Relaxed structures: P42/mnm RuO2(101) on P6/mmm ThIr5(10-10)

1 cell of RuO2(101) on 1 of ThIr5(10-10), with [010] along [0001]; the film is strained by −3.0% and −3.0% in the plane and +2.6% along its normal. The learned potential PET-MAD placed the film on the substrate, for up to three pairs of terminations. DFT then relaxed up to 6 Å on each side of the interface, with the rest of the substrate held and the rest of the film rigid, and the same atoms of each slab alone.

The interface (15 Ir, 20 O, 10 Ru and 3 Th atoms), relaxed in r2SCAN+rVV10:
48
Lattice="4.3327 0 0 0 5.281 0 0 0 38.4" pbc="T T F"
Ir 0 5.269 6.588
Ir 2.167 1.244 7.071
Ir 2.167 4.019 7.068
Ir 0 2.629 7.236
Ir 2.167 2.639 9.22
Th 4.313 5.274 9.388
Ir 0.002 2.637 10.736
Ir 2.166 1.32 11.532
Ir 2.166 3.961 11.532
Ir 0 0 12.294
Th 0.026 2.649 13.784
Ir 2.174 5.231 13.841
Ir 4.33 0.049 15.297
Ir 2.187 1.458 16.04
Ir 2.188 4.12 16.272
Ir 0.012 2.633 16.819
Th 0.139 5.264 18.297
Ir 2.107 2.651 18.414
O 2.921 0.973 19.676
O 3.499 3.558 19.696
Ru 0.11 2.068 20.595
Ru 2.109 4.574 20.596
O 0.843 0.47 21.413
O 1.362 3.105 21.511
O 3.504 1.857 22.388
O 3.038 4.526 22.432
Ru 0.034 0.333 23.216
Ru 2.206 2.966 23.255
O 1.344 1.421 24.093
O 0.895 4.068 24.091
O 3.506 0.168 25.017
O 3.083 2.804 25.02
Ru 2.21 1.275 25.866
Ru 0.042 3.915 25.866
O 0.93 2.401 26.719
O 1.323 5.041 26.718
O 3.076 1.109 27.628
O 3.511 3.752 27.631
Ru 0.028 2.218 28.492
Ru 2.222 4.859 28.492
O 0.899 0.675 29.318
O 1.355 3.315 29.315
O 3.502 2.053 30.256
O 3.084 4.694 30.253
Ru 0.139 0.493 31.081
Ru 2.112 3.134 31.078
O 1.333 1.654 31.877
O 0.918 4.296 31.878

The strained slab of P42/mnm RuO2(101) alone (20 O and 10 Ru atoms), relaxed in r2SCAN+rVV10:
30
Lattice="4.3327 0 0 0 5.281 0 0 0 25.6" pbc="T T F"
O 3.096 0.925 6.808
O 3.528 3.566 6.808
Ru 4.304 2.08 7.58
Ru 2.319 4.72 7.579
O 0.928 0.503 8.407
O 1.362 3.143 8.407
O 3.543 1.874 9.345
O 3.08 4.513 9.344
Ru 0.072 0.333 10.17
Ru 2.217 2.973 10.171
O 1.369 1.429 11.026
O 0.92 4.069 11.025
O 3.527 0.165 11.954
O 3.097 2.805 11.954
Ru 2.229 1.27 12.801
Ru 0.061 3.911 12.8
O 0.949 2.396 13.653
O 1.343 5.036 13.652
O 3.095 1.105 14.563
O 3.531 3.747 14.565
Ru 0.048 2.213 15.427
Ru 2.242 4.854 15.426
O 1.375 3.31 16.249
O 0.918 0.671 16.253
O 3.521 2.048 17.19
O 3.104 4.69 17.188
Ru 0.158 0.489 18.016
Ru 2.132 3.129 18.012
O 1.353 1.65 18.811
O 0.938 4.292 18.813

The interface (15 Ir, 20 O, 10 Ru and 3 Th atoms), relaxed in r2SCAN+rVV10:
48
Lattice="4.3327 0 0 0 5.281 0 0 0 40.32" pbc="T T F"
Ir 2.163 0.151 7.442
Th 4.295 2.402 7.692
Ir 4.33 5.081 8.861
Ir 2.158 3.677 9.467
Ir 2.157 1.017 9.902
Ir 4.33 2.53 10.528
Ir 2.159 2.683 11.953
Th 4.276 5.22 12.041
Ir 0 2.641 13.492
Ir 2.166 1.32 14.255
Ir 2.166 3.961 14.255
Ir 0 0.055 15.113
Th 4.284 2.723 16.485
Ir 2.157 5.2 16.595
Ir 0.05 0.286 18.368
Ir 2.208 1.764 18.441
Ir 2.184 4.317 19.052
Ir 0.131 2.751 19.512
O 2.596 4.953 20.873
O 3.166 2.34 20.952
Ru 1.714 3.398 21.613
Ru 3.96 0.774 21.655
O 0.939 1.84 22.499
O 0.427 4.479 22.48
O 3.1 0.601 23.437
O 2.591 3.251 23.46
Ru 1.768 1.692 24.27
Ru 3.933 4.327 24.265
O 0.913 0.14 25.116
O 0.455 2.781 25.115
O 3.07 4.168 26.049
O 2.635 1.527 26.05
Ru 3.933 2.632 26.894
Ru 1.769 5.272 26.894
O 0.488 1.117 27.747
O 0.882 3.757 27.746
O 3.07 2.469 28.659
O 2.635 5.107 28.656
Ru 3.92 0.935 29.52
Ru 1.781 3.575 29.52
O 0.915 2.031 30.343
O 0.458 4.673 30.346
O 3.061 0.77 31.284
O 2.643 3.411 31.281
Ru 1.671 1.851 32.106
Ru 4.03 4.491 32.109
O 0.892 0.371 32.905
O 0.477 3.013 32.907
